Relaxed structures from a DFT study of CCCC adsorbed on Si-terminated tetragonal WSi2(112)

They can include metastable forms and reference structures, such as a clean host or a free molecule. Learned potentials proposed many of the starting structures, and made any amorphous part.

A slab (C4Si60W24), relaxed in rev-vdW-DF2 with the first 48 atoms held:
88
Lattice="12.8777 0 0 -3.2607 9.6582 0 0 0 22.5" pbc="T T F"
Si 3.079 3.092 6
Si 9.518 3.092 6
Si -0.154 6.311 6
Si 6.285 6.311 6
Si 3.051 9.531 6
Si 9.49 9.531 6
Si 5.51 2.3 6.67
Si 11.949 2.3 6.67
Si 2.276 5.519 6.67
Si 8.715 5.519 6.67
Si -0.957 8.739 6.67
Si 5.482 8.739 6.67
W 1.479 1.485 7.322
W 7.918 1.485 7.322
W 4.685 4.705 7.322
W 11.124 4.705 7.322
W 1.451 7.924 7.322
W 7.89 7.924 7.322
Si 3.887 0.671 7.973
Si 10.326 0.671 7.973
Si 0.654 3.89 7.973
Si 7.093 3.89 7.973
Si 3.86 7.109 7.973
Si 10.299 7.109 7.973
Si 3.085 3.098 8.643
Si 9.524 3.098 8.643
Si -0.148 6.317 8.643
Si 6.29 6.317 8.643
Si 3.057 9.537 8.643
Si 9.496 9.537 8.643
W 5.493 2.283 9.294
W 11.932 2.283 9.294
W 2.26 5.503 9.294
W 8.699 5.503 9.294
W -0.973 8.722 9.294
W 5.465 8.722 9.294
Si 1.462 1.468 9.946
Si 7.901 1.468 9.946
Si 4.668 4.688 9.946
Si 11.107 4.688 9.946
Si 1.435 7.907 9.946
Si 7.874 7.907 9.946
Si 3.893 0.676 10.616
Si 10.332 0.676 10.616
Si 0.66 3.896 10.616
Si 7.099 3.896 10.616
Si 3.866 7.115 10.616
Si 10.304 7.115 10.616
W 3.092 3.088 11.27
W 9.508 3.071 11.274
W -0.154 6.298 11.293
W 6.281 6.332 11.309
W 3.043 9.536 11.282
W 9.475 9.528 11.301
Si 5.487 2.295 11.883
Si 11.977 2.278 11.908
Si 2.263 5.534 11.876
Si 8.729 5.474 11.912
Si -0.979 8.747 11.934
Si 5.488 8.741 11.897
Si 11.109 4.634 12.622
Si 1.457 7.932 12.598
Si 7.861 1.508 12.661
Si 4.641 4.677 12.693
Si 7.862 7.97 12.69
Si 1.402 1.396 12.915
W 0.782 3.907 13.141
W 10.367 7.095 13.078
W 3.89 0.675 13.207
W 7.082 3.943 13.193
W 3.858 7.176 13.197
W 10.356 0.8 13.275
Si 3.072 3.052 13.882
Si 6.079 6.297 13.927
Si 2.932 9.525 13.911
Si 9.269 3.096 14.074
Si 9.369 9.493 14.11
Si -0.212 6.17 14.214
Si 5.478 2.429 14.373
Si 11.848 2.789 14.431
Si 2.416 5.48 14.352
Si 8.329 6.062 14.383
Si 5.255 9.189 14.362
Si -0.717 8.488 14.53
C 10.634 4.196 14.703
C 10.948 5.631 14.919
C -2.553 8.121 15.034
C 9.944 6.672 15.194

A slab (C4Si60W24), relaxed in rev-vdW-DF2 with the first 48 atoms held:
88
Lattice="12.8777 0 0 -3.2607 9.6582 0 0 0 22.5" pbc="T T F"
Si 3.079 3.092 6
Si 9.518 3.092 6
Si -0.154 6.311 6
Si 6.285 6.311 6
Si 3.051 9.531 6
Si 9.49 9.531 6
Si 5.51 2.3 6.67
Si 11.949 2.3 6.67
Si 2.276 5.519 6.67
Si 8.715 5.519 6.67
Si -0.957 8.739 6.67
Si 5.482 8.739 6.67
W 1.479 1.485 7.322
W 7.918 1.485 7.322
W 4.685 4.705 7.322
W 11.124 4.705 7.322
W 1.451 7.924 7.322
W 7.89 7.924 7.322
Si 3.887 0.671 7.973
Si 10.326 0.671 7.973
Si 0.654 3.89 7.973
Si 7.093 3.89 7.973
Si 3.86 7.109 7.973
Si 10.299 7.109 7.973
Si 3.085 3.098 8.643
Si 9.524 3.098 8.643
Si -0.148 6.317 8.643
Si 6.29 6.317 8.643
Si 3.057 9.537 8.643
Si 9.496 9.537 8.643
W 5.493 2.283 9.294
W 11.932 2.283 9.294
W 2.26 5.503 9.294
W 8.699 5.503 9.294
W -0.973 8.722 9.294
W 5.465 8.722 9.294
Si 1.462 1.468 9.946
Si 7.901 1.468 9.946
Si 4.668 4.688 9.946
Si 11.107 4.688 9.946
Si 1.435 7.907 9.946
Si 7.874 7.907 9.946
Si 3.893 0.676 10.616
Si 10.332 0.676 10.616
Si 0.66 3.896 10.616
Si 7.099 3.896 10.616
Si 3.866 7.115 10.616
Si 10.304 7.115 10.616
W 3.086 3.094 11.289
W 9.507 3.092 11.271
W -0.145 6.302 11.271
W 6.295 6.321 11.319
W 3.04 9.529 11.279
W 9.477 9.526 11.311
Si 5.507 2.294 11.878
Si 11.963 2.292 11.903
Si 2.243 5.531 11.899
Si 8.698 5.488 11.905
Si -0.985 8.739 11.941
Si 5.468 8.733 11.889
Si 11.124 4.668 12.583
Si 1.484 7.91 12.596
Si 7.866 1.47 12.741
Si 4.645 4.652 12.689
Si 7.822 7.938 12.724
Si 1.454 1.439 12.828
W 10.298 0.733 13.138
W 10.312 7.109 13.143
W 3.92 0.673 13.209
W 0.692 3.935 13.169
W 7.13 3.905 13.222
W 3.892 7.152 13.209
Si 3.055 3.018 13.919
Si 9.548 3.096 13.856
Si 6.196 6.155 13.931
Si 2.99 9.499 13.897
Si 12.604 0.197 14.008
Si -0.296 6.011 14.271
Si 5.583 2.324 14.37
Si 2.503 5.392 14.387
Si 5.35 9.06 14.395
Si 11.905 2.508 14.47
C 8.489 7.222 14.474
Si -0.497 8.424 14.505
Si 9.156 5.463 14.692
C 9.468 8.219 14.908
C -1.996 6.224 15.155
C -2.108 7.682 15.267

A slab (C4Si60W24), relaxed in rev-vdW-DF2 with the first 48 atoms held:
88
Lattice="12.8777 0 0 -3.2607 9.6582 0 0 0 22.5" pbc="T T F"
Si 3.079 3.092 6
Si 9.518 3.092 6
Si -0.154 6.311 6
Si 6.285 6.311 6
Si 3.051 9.531 6
Si 9.49 9.531 6
Si 5.51 2.3 6.67
Si 11.949 2.3 6.67
Si 2.276 5.519 6.67
Si 8.715 5.519 6.67
Si -0.957 8.739 6.67
Si 5.482 8.739 6.67
W 1.479 1.485 7.322
W 7.918 1.485 7.322
W 4.685 4.705 7.322
W 11.124 4.705 7.322
W 1.451 7.924 7.322
W 7.89 7.924 7.322
Si 3.887 0.671 7.973
Si 10.326 0.671 7.973
Si 0.654 3.89 7.973
Si 7.093 3.89 7.973
Si 3.86 7.109 7.973
Si 10.299 7.109 7.973
Si 3.085 3.098 8.643
Si 9.524 3.098 8.643
Si -0.148 6.317 8.643
Si 6.29 6.317 8.643
Si 3.057 9.537 8.643
Si 9.496 9.537 8.643
W 5.493 2.283 9.294
W 11.932 2.283 9.294
W 2.26 5.503 9.294
W 8.699 5.503 9.294
W -0.973 8.722 9.294
W 5.465 8.722 9.294
Si 1.462 1.468 9.946
Si 7.901 1.468 9.946
Si 4.668 4.688 9.946
Si 11.107 4.688 9.946
Si 1.435 7.907 9.946
Si 7.874 7.907 9.946
Si 3.893 0.676 10.616
Si 10.332 0.676 10.616
Si 0.66 3.896 10.616
Si 7.099 3.896 10.616
Si 3.866 7.115 10.616
Si 10.304 7.115 10.616
W 3.092 3.097 11.304
W 9.516 3.101 11.296
W -0.157 6.296 11.282
W 6.276 6.318 11.301
W 3.054 9.53 11.314
W 9.487 9.521 11.277
Si 5.515 2.268 11.914
Si 11.951 2.301 11.893
Si 2.29 5.5 11.884
Si 8.709 5.509 11.931
Si -0.98 8.716 11.879
Si 5.468 8.724 11.918
Si 7.962 1.511 12.535
Si 1.4 7.88 12.626
Si 1.463 1.45 12.69
Si 4.667 4.717 12.733
Si 11.128 4.715 12.743
Si 7.856 7.921 12.681
W 3.886 0.651 13.163
W 10.361 0.691 13.172
W 0.7 3.913 13.176
W 7.095 3.924 13.205
W 10.315 7.131 13.195
W 3.9 7.169 13.246
Si 2.983 3.078 13.916
Si -0.199 6.304 13.916
Si 9.439 9.465 13.896
Si 9.872 3.013 13.953
Si 6.247 6.283 13.963
Si 2.7 9.239 14.201
Si -0.628 2.156 14.428
Si 5.227 2.459 14.397
Si 2.147 5.781 14.375
Si -0.946 8.8 14.38
Si 8.6 5.792 14.544
Si 5.281 9.231 14.492
C 8.587 3.934 14.988
C 7.473 3.121 15.137
C 7.12 0.565 15.277
C 6.792 1.914 15.38

A slab (C4Si60W24), relaxed in rev-vdW-DF2 with the first 48 atoms held:
88
Lattice="12.8777 0 0 -3.2607 9.6582 0 0 0 22.5" pbc="T T F"
Si 3.079 3.092 6
Si 9.518 3.092 6
Si -0.154 6.311 6
Si 6.285 6.311 6
Si 3.051 9.531 6
Si 9.49 9.531 6
Si 5.51 2.3 6.67
Si 11.949 2.3 6.67
Si 2.276 5.519 6.67
Si 8.715 5.519 6.67
Si -0.957 8.739 6.67
Si 5.482 8.739 6.67
W 1.479 1.485 7.322
W 7.918 1.485 7.322
W 4.685 4.705 7.322
W 11.124 4.705 7.322
W 1.451 7.924 7.322
W 7.89 7.924 7.322
Si 3.887 0.671 7.973
Si 10.326 0.671 7.973
Si 0.654 3.89 7.973
Si 7.093 3.89 7.973
Si 3.86 7.109 7.973
Si 10.299 7.109 7.973
Si 3.085 3.098 8.643
Si 9.524 3.098 8.643
Si -0.148 6.317 8.643
Si 6.29 6.317 8.643
Si 3.057 9.537 8.643
Si 9.496 9.537 8.643
W 5.493 2.283 9.294
W 11.932 2.283 9.294
W 2.26 5.503 9.294
W 8.699 5.503 9.294
W -0.973 8.722 9.294
W 5.465 8.722 9.294
Si 1.462 1.468 9.946
Si 7.901 1.468 9.946
Si 4.668 4.688 9.946
Si 11.107 4.688 9.946
Si 1.435 7.907 9.946
Si 7.874 7.907 9.946
Si 3.893 0.676 10.616
Si 10.332 0.676 10.616
Si 0.66 3.896 10.616
Si 7.099 3.896 10.616
Si 3.866 7.115 10.616
Si 10.304 7.115 10.616
W 3.082 3.091 11.315
W 9.514 3.082 11.277
W -0.141 6.316 11.305
W 6.283 6.321 11.296
W 3.043 9.537 11.301
W 9.488 9.515 11.282
Si 5.495 2.284 11.918
Si 11.925 2.278 11.88
Si 2.282 5.487 11.915
Si 8.718 5.52 11.893
Si -0.943 8.719 11.884
Si 5.476 8.729 11.93
Si 4.729 4.73 12.535
Si 1.428 1.441 12.626
Si 7.884 1.482 12.681
Si 11.107 4.668 12.691
Si 1.435 7.936 12.732
Si 7.896 7.935 12.741
W 3.927 0.729 13.246
W 10.343 0.691 13.195
W 0.653 3.87 13.164
W 7.128 3.909 13.172
W 3.863 7.143 13.203
W 10.343 7.132 13.177
Si 9.468 3.024 13.896
Si -0.25 6.296 13.916
Si 9.447 9.522 13.915
Si 6.639 6.232 13.95
Si 3.014 9.502 13.963
Si 2.729 2.8 14.2
Si 11.967 2.354 14.381
Si 9.021 5.37 14.429
Si 1.997 5.68 14.398
Si -1.083 8.996 14.376
Si 5.31 2.79 14.491
Si 5.366 9.012 14.544
C 5.355 7.156 14.988
C 4.246 6.336 15.135
C 3.888 3.784 15.275
C 3.562 5.132 15.381
